Relaxed surfaces of HgCdMg2Te4 (R3m)

Miller indices refer to the conventional cell with roughly a = 4.6 Å, c = 44.9 Å. A slab's termination, or an adsorbate's site, needn't be the most stable one. Unless it was free, the lattice is the bulk crystal's, which may come from another functional.

A (1 0 -1 16) slab (5 Cd, 5 Hg, 10 Mg and 20 Te atoms), relaxed in r2SCAN+rVV10 with the first 8 atoms held:
40
Lattice="4.589 0 0 0 25.9243 0 0 0 23.6267" pbc="T T F"
Te 0 1.629 11.821
Hg 2.295 3.267 11.796
Te 0 8.149 11.767
Mg 2.295 9.732 11.819
Te 0 14.592 11.82
Cd 2.295 22.682 11.837
Mg 2.295 16.19 11.852
Te 0 21.045 11.86
Te 0 1.557 6.976
Te 0 20.898 7.022
Te 0 8.016 7.106
Te 0 14.381 7.072
Mg 2.295 2.793 7.795
Mg 2.295 9.305 7.793
Cd 2.295 15.703 7.847
Hg 2.295 22.209 7.841
Hg 0 0.119 9.363
Mg 0 6.535 9.444
Te 2.295 4.94 9.491
Mg 0 12.999 9.476
Cd 0 19.504 9.453
Te 2.295 11.396 9.571
Te 2.295 17.839 9.61
Te 2.295 24.362 9.575
Te 2.295 11.429 14.022
Te 2.295 4.971 14.06
Te 2.295 17.849 14.096
Te 2.295 24.349 14.131
Cd 0 0.088 14.23
Hg 0 6.653 14.214
Mg 0 13.03 14.191
Mg 0 19.456 14.202
Cd 2.295 2.832 15.809
Hg 2.295 9.327 15.828
Mg 2.295 15.761 15.88
Mg 2.295 22.221 15.857
Te 0 14.464 16.547
Te 0 20.927 16.537
Te 0 1.53 16.635
Te 0 8.024 16.658

A (11-20) slab (5 Cd, 5 Hg, 10 Mg and 20 Te atoms), relaxed in r2SCAN+rVV10:
40
Lattice="7.9484 0 0 2.6495 14.9266 0 0 0 23.5581" pbc="T T F"
Te 5.245 10.27 6.938
Te 7.94 14.013 6.907
Te 7.911 2.889 7.03
Te 2.62 6.55 7.057
Mg 2.383 3.928 7.747
Mg 5.007 7.668 7.733
Cd 7.639 11.387 7.736
Hg 7.655 0.241 7.766
Hg 6.806 14.789 9.336
Mg 6.732 3.661 9.416
Mg 1.428 7.353 9.418
Cd 4.106 11.084 9.368
Te 4.097 2.737 9.515
Te 6.719 6.469 9.511
Te 9.377 10.149 9.496
Te 4.103 13.911 9.511
Te 8.029 2.822 11.779
Mg 2.761 3.649 11.779
Te 2.715 6.472 11.779
Mg 5.377 7.372 11.779
Te 5.356 10.175 11.779
Cd 8.035 11.114 11.779
Te 8.017 13.941 11.779
Hg 2.735 14.9 11.779
Te 4.097 2.737 14.043
Te 6.719 6.469 14.047
Te 4.103 13.911 14.047
Mg 6.732 3.661 14.142
Mg 1.428 7.353 14.14
Te 9.377 10.149 14.062
Cd 4.106 11.084 14.19
Hg 6.806 14.789 14.222
Hg 7.655 0.241 15.792
Mg 2.383 3.928 15.811
Mg 5.007 7.668 15.825
Cd 7.639 11.387 15.822
Te 7.911 2.889 16.528
Te 2.62 6.55 16.501
Te 5.245 10.27 16.62
Te 7.94 14.013 16.651

A (11-23) slab (5 Cd, 5 Hg, 10 Mg and 20 Te atoms), relaxed in r2SCAN+rVV10 with the first 16 atoms held:
40
Lattice="7.9484 0 0 -1.3247 15.102 0 0 0 25.2887" pbc="T T F"
Te 1.325 9.747 10.574
Cd 3.974 10.698 10.721
Te 3.974 13.483 11.149
Hg 6.624 14.435 11.295
Te 0 2.135 11.726
Mg 2.649 2.994 11.858
Te 2.649 5.759 12.283
Mg 5.299 6.642 12.419
Te 5.299 9.399 12.842
Cd 0 10.349 12.988
Te 0 13.135 13.417
Hg 2.649 14.087 13.563
Te 3.974 1.787 13.994
Mg 6.624 2.645 14.126
Te 6.624 5.411 14.551
Mg 1.325 6.294 14.686
Te -0.02 2.567 7.077
Te 2.569 6.532 7.656
Mg 2.159 3.818 7.826
Te 5.108 10.201 8.196
Mg 4.956 7.484 8.499
Te -0.302 13.985 8.688
Cd -0.464 11.263 9.081
Mg 6.768 3.229 9.353
Te 4.023 2.503 9.501
Hg 2.09 14.891 9.582
Te 6.65 6.013 10.085
Mg 1.329 6.968 10.053
Te 1.322 9.095 15.143
Cd 4.041 9.964 15.295
Te 4.264 12.814 15.553
Mg 2.261 2.776 15.894
Hg -0.902 14.173 15.851
Mg 4.898 6.364 16.445
Te 7.796 1.654 16.491
Te 2.493 5.24 16.978
Cd -0.526 10.015 16.988
Hg 2.145 12.7 17.097
Te 5.062 8.811 17.659
Te -0.23 12.535 18.196

A (1 0 -1 10) slab (4 Cd, 4 Hg, 8 Mg and 16 Te atoms), relaxed in r2SCAN+rVV10 with the first 12 atoms held:
32
Lattice="4.589 0 0 0 19.9574 0 0 0 25.1687" pbc="T T F"
Hg 2.295 1.514 10.515
Mg 0 11.442 10.56
Te 0 6.273 11.606
Te 2.295 16.166 11.682
Mg 2.295 7.802 12.02
Cd 0 17.764 12.034
Te 2.295 2.553 13.136
Te 0 12.533 13.135
Hg 0 4.153 13.487
Mg 2.295 14.08 13.533
Te 2.295 8.911 14.578
Te 0 18.804 14.654
Te 2.295 16.983 7.091
Te 0 7.115 7.173
Mg 2.295 8.191 8.083
Hg 0 18.031 8.122
Te 2.295 3.484 8.597
Te 0 13.315 8.609
Mg 0 4.964 8.962
Cd 2.295 14.846 8.975
Te 2.295 9.898 10.284
Te 0 19.857 10.254
Mg 0 10.462 15.03
Cd 2.295 0.502 15.05
Mg 0 16.406 15.779
Hg 2.295 6.544 15.889
Te 2.295 15.012 16.287
Te 0 5.099 16.36
Cd 0 2.509 17.371
Mg 2.295 12.466 17.357
Te 0 11.108 17.747
Te 2.295 1.096 17.842
